Relaxed structures: NaNbO3/NaSbO3 on NaTa0.5Sb0.5O3(001)

Each layer is strained to the substrate's lattice, and an alloy is one ordered cell. In a superlattice, the layers' middles were held while the interfaces relaxed.

Bulk NaNbO3, strained in its (001) plane, started from a⁻a⁻c⁺ tilts (NaNbO3), relaxed in r2SCAN:
{"group": "Pnma", "cell": {"a": 5.458, "b": 7.799, "c": 5.458}, "sites": [["Na", "4c", 0.0264, 0.75, 0.4981], ["Nb", "4a", 0, 0, 0], ["O", "4c", 0.0154, 0.25, 0.0672], ["O", "8d", 0.2058, 0.0344, 0.7053]]}

Bulk NaNbO3, strained in its (001) plane, started from a⁻a⁻c⁻ tilts (NaNbO3), relaxed in r2SCAN:
{"group": "C2/c", "cell": {"a": 9.526, "b": 5.458, "c": 5.458, "beta": 124.31}, "sites": [["Na", "4e", 0, 0.2416, 0.25], ["Nb", "4c", 0.25, 0.25, 0], ["O", "4e", 0, 0.2007, 0.75], ["O", "8f", 0.2266, 0.4502, 0.2767]]}

A superlattice of the two layers (24 Na, 11 Nb, 72 O and 13 Sb atoms), relaxed in r2SCAN:
120
Lattice="5.458 0 0 0 5.458 0 0 0 46.3547" pbc="T T T"
Nb 0 0.005 0.018
Sb 2.732 2.735 0.018
O 3.875 1.158 0.319
O 4.31 3.882 0.316
O 0.372 0.077 1.958
Na 5.438 2.581 1.965
O 2.338 2.82 1.954
Na 2.747 5.315 1.964
O 3.857 1.128 3.637
O 4.338 3.855 3.642
Nb 2.729 2.73 3.899
Nb 0.003 5.457 3.905
O 1.124 1.604 4.175
O 1.61 4.334 4.178
O 3.094 2.644 5.846
Na 0.009 2.873 5.85
Na 2.72 0.146 5.852
O 5.089 5.374 5.854
O 1.12 1.606 7.531
O 1.609 4.335 7.531
Nb 0 0 7.799
Nb 2.729 2.729 7.799
O 3.849 1.123 8.067
O 4.338 3.852 8.067
O 0.367 0.084 9.749
Na 5.447 2.585 9.749
O 2.362 2.813 9.749
Na 2.74 5.314 9.749
O 3.849 1.123 11.43
O 4.338 3.852 11.43
Nb 0 0 11.699
Nb 2.729 2.729 11.699
O 1.12 1.606 11.967
O 1.609 4.335 11.967
Na 2.718 0.144 13.648
O 3.096 2.645 13.648
Na 0.011 2.873 13.648
O 5.091 5.374 13.648
O 1.121 1.607 15.33
O 1.609 4.336 15.33
Nb 0 0.001 15.597
Nb 2.73 2.73 15.598
O 3.85 1.124 15.865
O 4.339 3.853 15.865
O 0.367 0.087 17.547
Na 5.452 2.587 17.547
O 2.365 2.816 17.547
Na 2.739 5.316 17.546
O 3.854 1.131 19.215
O 4.336 3.861 19.214
Nb 0.002 0.007 19.493
Nb 2.736 2.735 19.492
O 1.128 1.605 19.747
O 1.604 4.333 19.747
Na 2.705 0.166 21.413
O 3.13 2.642 21.438
Na 0.029 2.896 21.414
O 5.06 5.371 21.439
O 1.12 1.599 23.018
O 1.613 4.328 23.018
Sb 2.73 2.722 23.366
Sb 0.003 5.451 23.366
O 3.847 1.119 23.695
O 4.343 3.849 23.696
O 0.48 0.121 25.281
Na 5.421 2.528 25.276
O 2.252 2.85 25.281
Na 2.77 5.257 25.276
O 3.852 1.13 26.85
O 4.336 3.859 26.85
Sb 2.73 2.727 27.196
Sb 0.001 5.456 27.196
O 1.124 1.595 27.541
O 1.606 4.324 27.541
Na 2.689 0.198 29.111
O 3.209 2.605 29.112
Na 0.04 2.927 29.111
O 4.978 5.334 29.112
O 1.123 1.597 30.683
O 1.606 4.326 30.683
Sb 0 0 31.027
Sb 2.729 2.729 31.027
O 3.852 1.132 31.372
O 4.335 3.861 31.372
O 0.479 0.123 32.943
Na 5.419 2.53 32.943
O 2.25 2.852 32.943
Na 2.768 5.259 32.943
O 3.852 1.132 34.515
O 4.335 3.861 34.515
Sb 0 0 34.859
Sb 2.729 2.729 34.859
O 1.123 1.597 35.203
O 1.606 4.326 35.203
Na 2.69 0.199 36.775
O 3.208 2.606 36.775
Na 0.039 2.928 36.775
O 4.979 5.335 36.775
O 1.123 1.597 38.347
O 1.607 4.326 38.345
Sb 0.001 0 38.689
Sb 2.729 2.729 38.692
O 3.853 1.132 39.036
O 4.336 3.861 39.036
O 0.482 0.12 40.605
Na 5.419 2.53 40.609
O 2.25 2.853 40.608
Na 2.77 5.257 40.608
O 3.849 1.126 42.181
O 4.338 3.853 42.185
Sb 2.73 2.724 42.525
Sb 0.001 5.454 42.516
O 1.124 1.596 42.866
O 1.609 4.323 42.874
O 3.197 2.615 44.446
O 5.052 5.374 44.436
Na 2.706 0.174 44.459
Na 0.042 2.904 44.457
O 1.153 1.583 46.093
O 1.586 4.31 46.088
